Relaxed structures from a DFT study of these cases:
- a 2-atom Au cluster on bare ZrN(100)
- a single Au adatom on bare ZrN(100)
- a 3-atom Au cluster on bare ZrN(100)
- a 4-atom Au cluster on bare ZrN(100)
- a 5-atom Au cluster on bare ZrN(100)
- a 6-atom Au cluster on bare ZrN(100)

They can include metastable forms and reference structures, such as a clean host or a free molecule. Learned potentials proposed many of the starting structures, and made any amorphous part.

A slab (Au2N52Zr52), relaxed in RPBE with the first 52 atoms held:
106
Lattice="11.6696 0 0 0 11.6696 0 0 0 25.4" pbc="T T F"
N 0 0 2
Zr 2.244 0.449 2
N 4.488 0.898 2
Zr 6.732 1.346 2
N 8.977 1.795 2
Zr 11.221 2.244 2
N 1.795 2.693 2
Zr 4.04 3.142 2
N 6.284 3.591 2
Zr 8.528 4.04 2
N 10.772 4.488 2
Zr 1.346 4.937 2
N 3.591 5.386 2
Zr 5.835 5.835 2
N 8.079 6.284 2
Zr 10.323 6.732 2
N 0.898 7.181 2
Zr 3.142 7.63 2
N 5.386 8.079 2
Zr 7.63 8.528 2
N 9.874 8.977 2
Zr 0.449 9.425 2
N 2.693 9.874 2
Zr 4.937 10.323 2
N 7.181 10.772 2
Zr 9.425 11.221 2
Zr 0 0 4.289
N 2.244 0.449 4.289
Zr 4.488 0.898 4.289
N 6.732 1.346 4.289
Zr 8.977 1.795 4.289
N 11.221 2.244 4.289
Zr 1.795 2.693 4.289
N 4.04 3.142 4.289
Zr 6.284 3.591 4.289
N 8.528 4.04 4.289
Zr 10.772 4.488 4.289
N 1.346 4.937 4.289
Zr 3.591 5.386 4.289
N 5.835 5.835 4.289
Zr 8.079 6.284 4.289
N 10.323 6.732 4.289
Zr 0.898 7.181 4.289
N 3.142 7.63 4.289
Zr 5.386 8.079 4.289
N 7.63 8.528 4.289
Zr 9.874 8.977 4.289
N 0.449 9.425 4.289
Zr 2.693 9.874 4.289
N 4.937 10.323 4.289
Zr 7.181 10.772 4.289
N 9.425 11.221 4.289
Zr 2.243 0.449 6.622
N 4.489 0.899 6.633
Zr 6.734 1.346 6.619
Zr 11.22 2.242 6.619
N 1.794 2.694 6.635
Zr 4.038 3.143 6.618
N 6.283 3.589 6.635
Zr 8.528 4.038 6.622
N 10.773 4.488 6.633
Zr 1.347 4.938 6.618
N 3.591 5.386 6.634
Zr 5.834 5.834 6.618
N 8.078 6.284 6.632
Zr 10.323 6.734 6.622
N 0.899 7.183 6.635
Zr 3.143 7.629 6.618
N 5.388 8.078 6.635
Zr 7.63 8.53 6.619
Zr 0.447 9.426 6.619
N 2.692 9.873 6.632
Zr 4.939 10.323 6.623
Zr 9.425 11.221 6.613
N 8.978 1.791 6.659
N 9.873 8.981 6.658
N 7.185 10.774 6.659
N 11.665 11.668 6.659
Zr 4.476 0.902 8.833
Zr 1.797 2.702 8.834
Zr 6.275 3.592 8.834
Zr 10.777 4.501 8.833
Zr 3.591 5.386 8.834
Zr 8.075 6.271 8.833
Zr 0.906 7.18 8.834
Zr 5.385 8.07 8.834
Zr 2.705 9.87 8.833
Zr 0.052 0.007 8.863
Zr 8.97 1.848 8.864
Zr 9.881 8.925 8.862
Zr 7.129 10.765 8.863
N 9.425 11.22 8.928
N 2.242 0.451 9.013
N 6.724 1.352 8.972
N 11.226 2.252 8.972
N 4.04 3.147 9.001
N 8.526 4.037 9.013
N 1.351 4.937 9.001
N 5.83 5.835 9.001
N 10.325 6.734 9.014
N 3.142 7.626 9.001
N 7.625 8.52 8.972
N 0.457 9.42 8.972
N 4.939 10.321 9.014
Au 9.424 11.23 11.067
Au 9.41 11.239 13.609

A slab (Au2N52Zr52), relaxed in PBEsol with the first 52 atoms held:
106
Lattice="11.6696 0 0 0 11.6696 0 0 0 25.4" pbc="T T F"
N 0 0 2
Zr 2.244 0.449 2
N 4.488 0.898 2
Zr 6.732 1.346 2
N 8.977 1.795 2
Zr 11.221 2.244 2
N 1.795 2.693 2
Zr 4.04 3.142 2
N 6.284 3.591 2
Zr 8.528 4.04 2
N 10.772 4.488 2
Zr 1.346 4.937 2
N 3.591 5.386 2
Zr 5.835 5.835 2
N 8.079 6.284 2
Zr 10.323 6.732 2
N 0.898 7.181 2
Zr 3.142 7.63 2
N 5.386 8.079 2
Zr 7.63 8.528 2
N 9.874 8.977 2
Zr 0.449 9.425 2
N 2.693 9.874 2
Zr 4.937 10.323 2
N 7.181 10.772 2
Zr 9.425 11.221 2
Zr 0 0 4.289
N 2.244 0.449 4.289
Zr 4.488 0.898 4.289
N 6.732 1.346 4.289
Zr 8.977 1.795 4.289
N 11.221 2.244 4.289
Zr 1.795 2.693 4.289
N 4.04 3.142 4.289
Zr 6.284 3.591 4.289
N 8.528 4.04 4.289
Zr 10.772 4.488 4.289
N 1.346 4.937 4.289
Zr 3.591 5.386 4.289
N 5.835 5.835 4.289
Zr 8.079 6.284 4.289
N 10.323 6.732 4.289
Zr 0.898 7.181 4.289
N 3.142 7.63 4.289
Zr 5.386 8.079 4.289
N 7.63 8.528 4.289
Zr 9.874 8.977 4.289
N 0.449 9.425 4.289
Zr 2.693 9.874 4.289
N 4.937 10.323 4.289
Zr 7.181 10.772 4.289
N 9.425 11.221 4.289
Zr 2.244 0.449 6.556
N 4.489 0.899 6.576
Zr 6.735 1.347 6.555
N 8.979 1.792 6.604
Zr 11.221 2.242 6.555
N 1.795 2.694 6.578
Zr 4.039 3.143 6.553
N 6.283 3.59 6.578
Zr 8.527 4.04 6.556
N 10.773 4.488 6.576
Zr 1.348 4.938 6.553
N 3.591 5.386 6.577
Zr 5.833 5.834 6.554
N 8.078 6.284 6.576
Zr 10.324 6.733 6.556
N 0.899 7.182 6.578
Zr 3.143 7.629 6.553
N 5.387 8.078 6.578
Zr 7.63 8.53 6.555
N 9.872 8.98 6.604
Zr 0.447 9.425 6.555
N 2.692 9.873 6.576
Zr 4.937 10.323 6.556
N 7.185 10.774 6.604
Zr 9.426 11.221 6.55
N 11.666 11.668 6.604
Zr 4.476 0.902 8.729
Zr 1.797 2.702 8.73
Zr 6.275 3.592 8.73
Zr 10.777 4.5 8.729
Zr 3.591 5.386 8.731
Zr 8.074 6.272 8.73
Zr 0.906 7.18 8.73
Zr 5.384 8.07 8.73
Zr 2.705 9.869 8.729
Zr 0.061 0.008 8.763
Zr 8.969 1.857 8.763
Zr 9.882 8.916 8.762
Zr 7.121 10.764 8.762
N 9.424 11.218 8.762
N 2.242 0.451 8.889
N 6.723 1.353 8.854
N 11.227 2.254 8.854
N 4.04 3.147 8.877
N 8.526 4.037 8.889
N 1.352 4.936 8.877
N 5.829 5.836 8.877
N 10.325 6.734 8.889
N 3.141 7.625 8.877
N 7.624 8.519 8.855
N 0.458 9.419 8.855
N 4.939 10.321 8.889
Au 9.434 11.237 10.815
Au 9.447 11.254 13.292

A slab (Au3N52Zr52), relaxed in r2SCAN+rVV10 with the first 52 atoms held:
107
Lattice="11.6696 0 0 0 11.6696 0 0 0 25.4" pbc="T T F"
N 0 0 2
Zr 2.244 0.449 2
N 4.488 0.898 2
Zr 6.732 1.346 2
N 8.977 1.795 2
Zr 11.221 2.244 2
N 1.795 2.693 2
Zr 4.04 3.142 2
N 6.284 3.591 2
Zr 8.528 4.04 2
N 10.772 4.488 2
Zr 1.346 4.937 2
N 3.591 5.386 2
Zr 5.835 5.835 2
N 8.079 6.284 2
Zr 10.323 6.732 2
N 0.898 7.181 2
Zr 3.142 7.63 2
N 5.386 8.079 2
Zr 7.63 8.528 2
N 9.874 8.977 2
Zr 0.449 9.425 2
N 2.693 9.874 2
Zr 4.937 10.323 2
N 7.181 10.772 2
Zr 9.425 11.221 2
Zr 0 0 4.289
N 2.244 0.449 4.289
Zr 4.488 0.898 4.289
N 6.732 1.346 4.289
Zr 8.977 1.795 4.289
N 11.221 2.244 4.289
Zr 1.795 2.693 4.289
N 4.04 3.142 4.289
Zr 6.284 3.591 4.289
N 8.528 4.04 4.289
Zr 10.772 4.488 4.289
N 1.346 4.937 4.289
Zr 3.591 5.386 4.289
N 5.835 5.835 4.289
Zr 8.079 6.284 4.289
N 10.323 6.732 4.289
Zr 0.898 7.181 4.289
N 3.142 7.63 4.289
Zr 5.386 8.079 4.289
N 7.63 8.528 4.289
Zr 9.874 8.977 4.289
N 0.449 9.425 4.289
Zr 2.693 9.874 4.289
N 4.937 10.323 4.289
Zr 7.181 10.772 4.289
N 9.425 11.221 4.289
N 11.668 0.006 6.627
Zr 2.248 0.438 6.582
N 4.495 0.9 6.604
Zr 6.748 1.351 6.589
Zr 11.202 2.27 6.569
N 1.79 2.695 6.624
Zr 4.046 3.14 6.579
N 6.297 3.598 6.631
Zr 8.55 4.051 6.564
Zr 1.313 4.942 6.568
N 3.582 5.381 6.628
Zr 5.845 5.839 6.572
Zr 10.323 6.708 6.563
Zr 3.132 7.625 6.582
N 5.385 8.077 6.611
Zr 7.633 8.522 6.576
N 9.875 8.97 6.636
Zr 0.449 9.407 6.586
N 2.692 9.866 6.609
Zr 4.938 10.324 6.587
N 7.187 10.772 6.614
Zr 9.427 11.233 6.578
N 8.981 1.805 6.666
N 10.769 4.489 6.714
N 8.079 6.285 6.656
N 0.891 7.173 6.666
N 8.508 4.041 8.735
N 10.311 6.753 8.735
Zr 4.492 0.896 8.779
N 11.271 2.247 8.781
Zr 1.803 2.686 8.777
Zr 6.284 3.589 8.797
N 1.361 4.89 8.779
Zr 3.601 5.381 8.788
Zr 5.379 8.085 8.784
Zr 9.874 8.979 8.798
Zr 2.693 9.871 8.786
Zr 7.182 10.777 8.786
Zr 0.01 11.656 8.788
N 2.242 0.447 8.926
N 6.746 1.358 8.924
Zr 8.993 1.797 8.92
N 4.04 3.145 8.923
N 5.83 5.836 8.893
Zr 8.049 6.305 8.925
Zr 0.902 7.167 8.92
N 3.134 7.615 8.914
N 7.629 8.533 8.895
N 0.443 9.411 8.923
N 4.94 10.324 8.932
N 9.433 11.229 8.91
Zr 10.726 4.518 9.126
Au 9.784 2.973 11.374
Au 8.951 5.7 11.425
Au 0.118 5.986 11.373

A slab (Au3N52Zr52), relaxed in r2SCAN+rVV10 with the first 52 atoms held:
107
Lattice="11.6696 0 0 0 11.6696 0 0 0 25.4" pbc="T T F"
N 0 0 2
Zr 2.244 0.449 2
N 4.488 0.898 2
Zr 6.732 1.346 2
N 8.977 1.795 2
Zr 11.221 2.244 2
N 1.795 2.693 2
Zr 4.04 3.142 2
N 6.284 3.591 2
Zr 8.528 4.04 2
N 10.772 4.488 2
Zr 1.346 4.937 2
N 3.591 5.386 2
Zr 5.835 5.835 2
N 8.079 6.284 2
Zr 10.323 6.732 2
N 0.898 7.181 2
Zr 3.142 7.63 2
N 5.386 8.079 2
Zr 7.63 8.528 2
N 9.874 8.977 2
Zr 0.449 9.425 2
N 2.693 9.874 2
Zr 4.937 10.323 2
N 7.181 10.772 2
Zr 9.425 11.221 2
Zr 0 0 4.289
N 2.244 0.449 4.289
Zr 4.488 0.898 4.289
N 6.732 1.346 4.289
Zr 8.977 1.795 4.289
N 11.221 2.244 4.289
Zr 1.795 2.693 4.289
N 4.04 3.142 4.289
Zr 6.284 3.591 4.289
N 8.528 4.04 4.289
Zr 10.772 4.488 4.289
N 1.346 4.937 4.289
Zr 3.591 5.386 4.289
N 5.835 5.835 4.289
Zr 8.079 6.284 4.289
N 10.323 6.732 4.289
Zr 0.898 7.181 4.289
N 3.142 7.63 4.289
Zr 5.386 8.079 4.289
N 7.63 8.528 4.289
Zr 9.874 8.977 4.289
N 0.449 9.425 4.289
Zr 2.693 9.874 4.289
N 4.937 10.323 4.289
Zr 7.181 10.772 4.289
N 9.425 11.221 4.289
Zr 2.245 0.45 6.565
Zr 6.716 1.342 6.584
N 8.981 1.796 6.625
Zr 11.241 2.232 6.562
Zr 4.023 3.115 6.559
N 6.271 3.585 6.624
Zr 8.526 4.039 6.584
N 10.775 4.481 6.617
Zr 1.352 4.924 6.587
N 3.591 5.377 6.63
Zr 5.832 5.832 6.588
N 8.079 6.282 6.604
Zr 10.326 6.739 6.583
N 0.9 7.185 6.617
Zr 3.136 7.64 6.576
N 5.381 8.088 6.621
Zr 7.634 8.527 6.586
N 9.884 8.985 6.613
Zr 0.462 9.444 6.582
Zr 4.916 10.335 6.562
N 7.176 10.771 6.621
Zr 9.439 11.226 6.574
N 0.005 0.005 6.669
N 4.486 0.893 6.698
N 1.793 2.69 6.698
N 2.695 9.878 6.669
N 2.249 0.456 8.704
N 4.056 3.171 8.736
Zr 8.972 1.802 8.788
N 11.193 2.281 8.781
Zr 6.282 3.591 8.797
Zr 10.765 4.498 8.783
Zr 3.589 5.385 8.797
Zr 8.078 6.284 8.781
Zr 0.897 7.181 8.785
Zr 5.395 8.072 8.789
Zr 9.874 8.973 8.785
N 4.983 10.314 8.781
Zr 7.19 10.77 8.782
Zr 11.66 0.003 8.943
N 6.714 1.337 8.916
N 8.528 4.036 8.927
N 1.347 4.917 8.919
N 5.827 5.826 8.93
N 10.325 6.737 8.928
N 3.142 7.633 8.905
N 7.628 8.531 8.93
N 0.455 9.432 8.892
Zr 2.698 9.864 8.944
N 9.434 11.228 8.904
Zr 4.469 0.875 8.995
Zr 1.784 2.668 8.996
Au 0.847 0.992 11.362
Au 3.416 2.191 11.366
Au 3.272 11.029 11.364

A slab (Au3N52Zr52), relaxed in r2SCAN+rVV10 with the first 52 atoms held:
107
Lattice="11.6696 0 0 0 11.6696 0 0 0 25.4" pbc="T T F"
N 0 0 2
Zr 2.244 0.449 2
N 4.488 0.898 2
Zr 6.732 1.346 2
N 8.977 1.795 2
Zr 11.221 2.244 2
N 1.795 2.693 2
Zr 4.04 3.142 2
N 6.284 3.591 2
Zr 8.528 4.04 2
N 10.772 4.488 2
Zr 1.346 4.937 2
N 3.591 5.386 2
Zr 5.835 5.835 2
N 8.079 6.284 2
Zr 10.323 6.732 2
N 0.898 7.181 2
Zr 3.142 7.63 2
N 5.386 8.079 2
Zr 7.63 8.528 2
N 9.874 8.977 2
Zr 0.449 9.425 2
N 2.693 9.874 2
Zr 4.937 10.323 2
N 7.181 10.772 2
Zr 9.425 11.221 2
Zr 0 0 4.289
N 2.244 0.449 4.289
Zr 4.488 0.898 4.289
N 6.732 1.346 4.289
Zr 8.977 1.795 4.289
N 11.221 2.244 4.289
Zr 1.795 2.693 4.289
N 4.04 3.142 4.289
Zr 6.284 3.591 4.289
N 8.528 4.04 4.289
Zr 10.772 4.488 4.289
N 1.346 4.937 4.289
Zr 3.591 5.386 4.289
N 5.835 5.835 4.289
Zr 8.079 6.284 4.289
N 10.323 6.732 4.289
Zr 0.898 7.181 4.289
N 3.142 7.63 4.289
Zr 5.386 8.079 4.289
N 7.63 8.528 4.289
Zr 9.874 8.977 4.289
N 0.449 9.425 4.289
Zr 2.693 9.874 4.289
N 4.937 10.323 4.289
Zr 7.181 10.772 4.289
N 9.425 11.221 4.289
Zr 2.247 0.459 6.587
N 4.491 0.909 6.609
Zr 6.731 1.356 6.583
N 8.978 1.797 6.621
Zr 11.232 2.23 6.586
N 1.806 2.699 6.604
Zr 4.053 3.157 6.597
Zr 8.516 4.053 6.558
N 10.774 4.489 6.625
Zr 1.369 4.935 6.575
Zr 5.847 5.837 6.555
Zr 10.302 6.737 6.557
N 0.894 7.179 6.633
Zr 3.149 7.625 6.552
Zr 7.625 8.507 6.569
Zr 0.428 9.428 6.59
N 2.686 9.868 6.613
Zr 4.934 10.328 6.586
N 7.179 10.763 6.626
Zr 9.42 11.2 6.589
N 11.667 11.663 6.606
N 6.294 3.598 6.675
N 3.602 5.397 6.676
N 8.083 6.281 6.684
N 5.377 8.08 6.67
N 9.858 8.963 6.676
N 5.86 5.842 8.696
Zr 4.488 0.908 8.787
Zr 8.989 1.78 8.784
Zr 1.804 2.69 8.784
N 8.588 4.019 8.78
Zr 10.793 4.469 8.773
N 10.36 6.687 8.778
Zr 0.896 7.186 8.786
N 3.087 7.666 8.765
N 7.557 8.535 8.786
Zr 2.681 9.895 8.778
Zr 7.166 10.777 8.79
Zr 11.667 11.665 8.788
N 2.245 0.455 8.935
N 6.741 1.363 8.923
N 11.223 2.241 8.932
N 4.063 3.17 8.929
Zr 6.313 3.61 8.923
N 1.365 4.953 8.915
Zr 3.605 5.404 8.911
Zr 5.363 8.077 8.904
Zr 9.854 8.957 8.92
N 0.431 9.408 8.929
N 4.927 10.316 8.927
N 9.412 11.2 8.927
Zr 8.082 6.273 9.012
Au 4.68 6.628 11.301
Au 8.891 7.561 11.346
Au 7.106 5.106 11.366

A slab (Au3N52Zr52), relaxed in r2SCAN+rVV10 with the first 52 atoms held:
107
Lattice="11.6696 0 0 0 11.6696 0 0 0 25.4" pbc="T T F"
N 0 0 2
Zr 2.244 0.449 2
N 4.488 0.898 2
Zr 6.732 1.346 2
N 8.977 1.795 2
Zr 11.221 2.244 2
N 1.795 2.693 2
Zr 4.04 3.142 2
N 6.284 3.591 2
Zr 8.528 4.04 2
N 10.772 4.488 2
Zr 1.346 4.937 2
N 3.591 5.386 2
Zr 5.835 5.835 2
N 8.079 6.284 2
Zr 10.323 6.732 2
N 0.898 7.181 2
Zr 3.142 7.63 2
N 5.386 8.079 2
Zr 7.63 8.528 2
N 9.874 8.977 2
Zr 0.449 9.425 2
N 2.693 9.874 2
Zr 4.937 10.323 2
N 7.181 10.772 2
Zr 9.425 11.221 2
Zr 0 0 4.289
N 2.244 0.449 4.289
Zr 4.488 0.898 4.289
N 6.732 1.346 4.289
Zr 8.977 1.795 4.289
N 11.221 2.244 4.289
Zr 1.795 2.693 4.289
N 4.04 3.142 4.289
Zr 6.284 3.591 4.289
N 8.528 4.04 4.289
Zr 10.772 4.488 4.289
N 1.346 4.937 4.289
Zr 3.591 5.386 4.289
N 5.835 5.835 4.289
Zr 8.079 6.284 4.289
N 10.323 6.732 4.289
Zr 0.898 7.181 4.289
N 3.142 7.63 4.289
Zr 5.386 8.079 4.289
N 7.63 8.528 4.289
Zr 9.874 8.977 4.289
N 0.449 9.425 4.289
Zr 2.693 9.874 4.289
N 4.937 10.323 4.289
Zr 7.181 10.772 4.289
N 9.425 11.221 4.289
Zr 2.242 0.428 6.591
N 4.49 0.894 6.634
Zr 6.734 1.368 6.575
N 8.971 1.806 6.605
Zr 11.212 2.247 6.587
N 1.801 2.686 6.613
Zr 4.044 3.15 6.551
Zr 8.513 4.053 6.597
N 10.761 4.491 6.611
Zr 1.342 4.935 6.586
Zr 5.831 5.848 6.556
Zr 10.315 6.732 6.584
N 0.907 7.179 6.626
Zr 3.164 7.626 6.567
Zr 7.616 8.517 6.558
N 9.872 8.978 6.621
Zr 0.469 9.42 6.589
Zr 4.933 10.3 6.556
N 7.18 10.774 6.625
Zr 9.44 11.232 6.585
N 0.006 11.666 6.607
N 6.273 3.603 6.674
N 3.59 5.377 6.67
N 8.072 6.294 6.675
N 5.389 8.083 6.682
N 2.706 9.859 6.675
N 5.828 5.859 8.698
Zr 4.485 0.896 8.786
Zr 8.978 1.805 8.784
Zr 1.777 2.68 8.778
N 4.004 3.088 8.765
Zr 10.761 4.489 8.787
Zr 0.891 7.166 8.79
N 3.136 7.557 8.786
N 7.65 8.587 8.782
Zr 9.89 8.989 8.783
N 4.983 10.36 8.778
Zr 7.2 10.792 8.773
Zr 0.005 11.667 8.787
N 2.262 0.431 8.93
N 6.718 1.362 8.914
N 11.215 2.246 8.934
Zr 6.264 3.605 8.909
N 8.5 4.063 8.93
N 1.353 4.928 8.927
Zr 3.594 5.363 8.905
Zr 8.059 6.313 8.918
N 10.307 6.742 8.924
N 0.468 9.413 8.926
Zr 2.711 9.854 8.922
N 9.429 11.223 8.93
Zr 5.394 8.083 9.02
Au 5.036 4.675 11.303
Au 4.096 8.9 11.347
Au 6.532 7.122 11.373

A slab (Au3N52Zr52), relaxed in RPBE with the first 52 atoms held:
107
Lattice="11.6696 0 0 0 11.6696 0 0 0 25.4" pbc="T T F"
N 0 0 2
Zr 2.244 0.449 2
N 4.488 0.898 2
Zr 6.732 1.346 2
N 8.977 1.795 2
Zr 11.221 2.244 2
N 1.795 2.693 2
Zr 4.04 3.142 2
N 6.284 3.591 2
Zr 8.528 4.04 2
N 10.772 4.488 2
Zr 1.346 4.937 2
N 3.591 5.386 2
Zr 5.835 5.835 2
N 8.079 6.284 2
Zr 10.323 6.732 2
N 0.898 7.181 2
Zr 3.142 7.63 2
N 5.386 8.079 2
Zr 7.63 8.528 2
N 9.874 8.977 2
Zr 0.449 9.425 2
N 2.693 9.874 2
Zr 4.937 10.323 2
N 7.181 10.772 2
Zr 9.425 11.221 2
Zr 0 0 4.289
N 2.244 0.449 4.289
Zr 4.488 0.898 4.289
N 6.732 1.346 4.289
Zr 8.977 1.795 4.289
N 11.221 2.244 4.289
Zr 1.795 2.693 4.289
N 4.04 3.142 4.289
Zr 6.284 3.591 4.289
N 8.528 4.04 4.289
Zr 10.772 4.488 4.289
N 1.346 4.937 4.289
Zr 3.591 5.386 4.289
N 5.835 5.835 4.289
Zr 8.079 6.284 4.289
N 10.323 6.732 4.289
Zr 0.898 7.181 4.289
N 3.142 7.63 4.289
Zr 5.386 8.079 4.289
N 7.63 8.528 4.289
Zr 9.874 8.977 4.289
N 0.449 9.425 4.289
Zr 2.693 9.874 4.289
N 4.937 10.323 4.289
Zr 7.181 10.772 4.289
N 9.425 11.221 4.289
Zr 2.245 0.441 6.622
N 4.494 0.899 6.634
Zr 6.749 1.352 6.631
Zr 11.203 2.273 6.612
N 1.789 2.696 6.649
Zr 4.045 3.143 6.621
Zr 8.554 4.05 6.609
Zr 1.311 4.941 6.611
Zr 5.846 5.838 6.615
Zr 10.325 6.705 6.608
Zr 3.132 7.625 6.623
N 5.385 8.077 6.639
Zr 7.634 8.521 6.619
Zr 0.448 9.407 6.629
N 2.692 9.867 6.638
Zr 4.939 10.323 6.626
N 7.187 10.772 6.642
Zr 9.428 11.232 6.62
N 11.668 0.006 6.655
N 8.982 1.804 6.692
N 6.298 3.596 6.659
N 10.77 4.489 6.721
N 3.582 5.383 6.655
N 8.081 6.283 6.686
N 0.89 7.173 6.691
N 9.876 8.968 6.663
Zr 4.492 0.896 8.835
Zr 1.803 2.688 8.828
N 8.529 4.042 8.814
Zr 3.606 5.384 8.841
N 10.317 6.732 8.814
Zr 5.38 8.085 8.839
Zr 9.873 8.986 8.849
Zr 2.693 9.871 8.842
Zr 7.182 10.777 8.841
Zr 0.011 11.652 8.843
N 11.262 2.265 8.857
Zr 6.276 3.586 8.85
N 1.341 4.892 8.856
N 2.241 0.448 9.002
N 6.743 1.357 8.999
Zr 8.998 1.795 8.977
N 4.04 3.145 9.003
N 5.828 5.834 8.975
Zr 8.05 6.303 8.984
Zr 0.904 7.166 8.977
N 3.137 7.617 8.991
N 7.631 8.534 8.975
N 0.443 9.415 9.001
N 4.939 10.325 9.008
N 9.434 11.225 8.99
Zr 10.717 4.524 9.29
Au 9.761 2.856 11.555
Au 8.909 5.726 11.579
Au 0.213 6.054 11.555

A slab (Au3N52Zr52), relaxed in PBEsol with the first 52 atoms held:
107
Lattice="11.6696 0 0 0 11.6696 0 0 0 25.4" pbc="T T F"
N 0 0 2
Zr 2.244 0.449 2
N 4.488 0.898 2
Zr 6.732 1.346 2
N 8.977 1.795 2
Zr 11.221 2.244 2
N 1.795 2.693 2
Zr 4.04 3.142 2
N 6.284 3.591 2
Zr 8.528 4.04 2
N 10.772 4.488 2
Zr 1.346 4.937 2
N 3.591 5.386 2
Zr 5.835 5.835 2
N 8.079 6.284 2
Zr 10.323 6.732 2
N 0.898 7.181 2
Zr 3.142 7.63 2
N 5.386 8.079 2
Zr 7.63 8.528 2
N 9.874 8.977 2
Zr 0.449 9.425 2
N 2.693 9.874 2
Zr 4.937 10.323 2
N 7.181 10.772 2
Zr 9.425 11.221 2
Zr 0 0 4.289
N 2.244 0.449 4.289
Zr 4.488 0.898 4.289
N 6.732 1.346 4.289
Zr 8.977 1.795 4.289
N 11.221 2.244 4.289
Zr 1.795 2.693 4.289
N 4.04 3.142 4.289
Zr 6.284 3.591 4.289
N 8.528 4.04 4.289
Zr 10.772 4.488 4.289
N 1.346 4.937 4.289
Zr 3.591 5.386 4.289
N 5.835 5.835 4.289
Zr 8.079 6.284 4.289
N 10.323 6.732 4.289
Zr 0.898 7.181 4.289
N 3.142 7.63 4.289
Zr 5.386 8.079 4.289
N 7.63 8.528 4.289
Zr 9.874 8.977 4.289
N 0.449 9.425 4.289
Zr 2.693 9.874 4.289
N 4.937 10.323 4.289
Zr 7.181 10.772 4.289
N 9.425 11.221 4.289
Zr 8.548 4.051 6.544
Zr 1.314 4.943 6.549
Zr 10.322 6.71 6.543
N -0.001 0.004 6.595
Zr 2.247 0.439 6.557
N 4.495 0.899 6.577
Zr 6.748 1.351 6.565
N 8.981 1.805 6.632
Zr 11.201 2.269 6.55
N 1.79 2.695 6.592
Zr 4.046 3.14 6.554
N 6.295 3.597 6.599
N 3.584 5.382 6.595
Zr 5.846 5.839 6.55
N 8.08 6.285 6.624
N 0.89 7.173 6.631
Zr 3.131 7.625 6.559
N 5.384 8.078 6.583
Zr 7.633 8.522 6.554
N 9.875 8.972 6.603
Zr 0.45 9.406 6.562
N 2.692 9.867 6.58
Zr 4.938 10.324 6.561
N 7.187 10.772 6.584
Zr 9.427 11.234 6.556
N 10.769 4.49 6.69
Zr 4.493 0.895 8.731
Zr 1.805 2.685 8.728
Zr 6.284 3.589 8.748
N 8.5 4.037 8.704
Zr 3.601 5.382 8.738
N 10.311 6.762 8.704
Zr 5.379 8.086 8.736
Zr 9.874 8.979 8.748
Zr 2.694 9.871 8.738
Zr 7.181 10.777 8.737
Zr 0.01 11.657 8.739
N 11.278 2.241 8.753
N 1.369 4.886 8.752
N 2.244 0.444 8.879
N 6.742 1.356 8.88
Zr 8.991 1.794 8.86
N 4.041 3.143 8.876
N 5.827 5.837 8.856
Zr 8.046 6.306 8.864
Zr 0.904 7.171 8.86
N 3.138 7.618 8.874
N 7.627 8.537 8.858
N 0.445 9.414 8.879
N 4.94 10.324 8.885
N 9.432 11.226 8.87
Zr 10.725 4.519 9.06
Au 9.801 2.984 11.295
Au 8.987 5.675 11.344
Au 0.114 5.966 11.294

A slab (Au4N52Zr52), relaxed in r2SCAN+rVV10 with the first 52 atoms held:
108
Lattice="11.6696 0 0 0 11.6696 0 0 0 25.4" pbc="T T F"
N 0 0 2
Zr 2.244 0.449 2
N 4.488 0.898 2
Zr 6.732 1.346 2
N 8.977 1.795 2
Zr 11.221 2.244 2
N 1.795 2.693 2
Zr 4.04 3.142 2
N 6.284 3.591 2
Zr 8.528 4.04 2
N 10.772 4.488 2
Zr 1.346 4.937 2
N 3.591 5.386 2
Zr 5.835 5.835 2
N 8.079 6.284 2
Zr 10.323 6.732 2
N 0.898 7.181 2
Zr 3.142 7.63 2
N 5.386 8.079 2
Zr 7.63 8.528 2
N 9.874 8.977 2
Zr 0.449 9.425 2
N 2.693 9.874 2
Zr 4.937 10.323 2
N 7.181 10.772 2
Zr 9.425 11.221 2
Zr 0 0 4.289
N 2.244 0.449 4.289
Zr 4.488 0.898 4.289
N 6.732 1.346 4.289
Zr 8.977 1.795 4.289
N 11.221 2.244 4.289
Zr 1.795 2.693 4.289
N 4.04 3.142 4.289
Zr 6.284 3.591 4.289
N 8.528 4.04 4.289
Zr 10.772 4.488 4.289
N 1.346 4.937 4.289
Zr 3.591 5.386 4.289
N 5.835 5.835 4.289
Zr 8.079 6.284 4.289
N 10.323 6.732 4.289
Zr 0.898 7.181 4.289
N 3.142 7.63 4.289
Zr 5.386 8.079 4.289
N 7.63 8.528 4.289
Zr 9.874 8.977 4.289
N 0.449 9.425 4.289
Zr 2.693 9.874 4.289
N 4.937 10.323 4.289
Zr 7.181 10.772 4.289
N 9.425 11.221 4.289
Zr 2.245 0.438 6.577
N 4.483 0.898 6.611
Zr 6.733 1.347 6.588
N 8.982 1.795 6.612
Zr 11.22 2.256 6.577
N 1.791 2.702 6.644
Zr 4.036 3.15 6.58
N 6.284 3.596 6.611
Zr 8.536 4.042 6.581
Zr 1.338 4.975 6.573
Zr 5.824 5.833 6.577
N 8.088 6.288 6.643
Zr 10.361 6.741 6.573
Zr 3.104 7.621 6.573
N 5.376 8.075 6.643
Zr 7.641 8.529 6.577
Zr 0.458 9.387 6.574
Zr 4.929 10.32 6.58
N 7.181 10.767 6.612
Zr 9.428 11.213 6.58
N 0.004 11.66 6.644
N 10.775 4.494 6.661
N 3.585 5.389 6.66
N 0.897 7.181 6.676
N 9.88 8.973 6.661
N 2.69 9.869 6.66
N 1.351 4.94 8.739
N 10.327 6.73 8.739
N 3.136 7.635 8.739
N 0.446 9.421 8.739
Zr 11.668 0.004 8.802
Zr 4.493 0.901 8.784
Zr 8.973 1.792 8.785
Zr 1.798 2.686 8.802
Zr 6.287 3.587 8.784
Zr 8.07 6.281 8.802
Zr 5.393 8.081 8.802
Zr 7.178 10.776 8.784
N 2.239 0.447 8.901
N 6.733 1.346 8.935
N 11.227 2.247 8.902
N 4.031 3.147 8.907
N 8.534 4.048 8.907
Zr 10.766 4.483 8.914
Zr 3.598 5.38 8.914
N 5.833 5.841 8.903
N 7.632 8.522 8.903
Zr 9.865 8.981 8.915
Zr 2.701 9.882 8.915
N 4.932 10.315 8.906
N 9.433 11.215 8.906
Zr 0.898 7.184 9.315
Au 11.447 5.479 11.418
Au 2.618 6.071 11.42
Au 10.857 8.315 11.422
Au 2.029 8.907 11.425
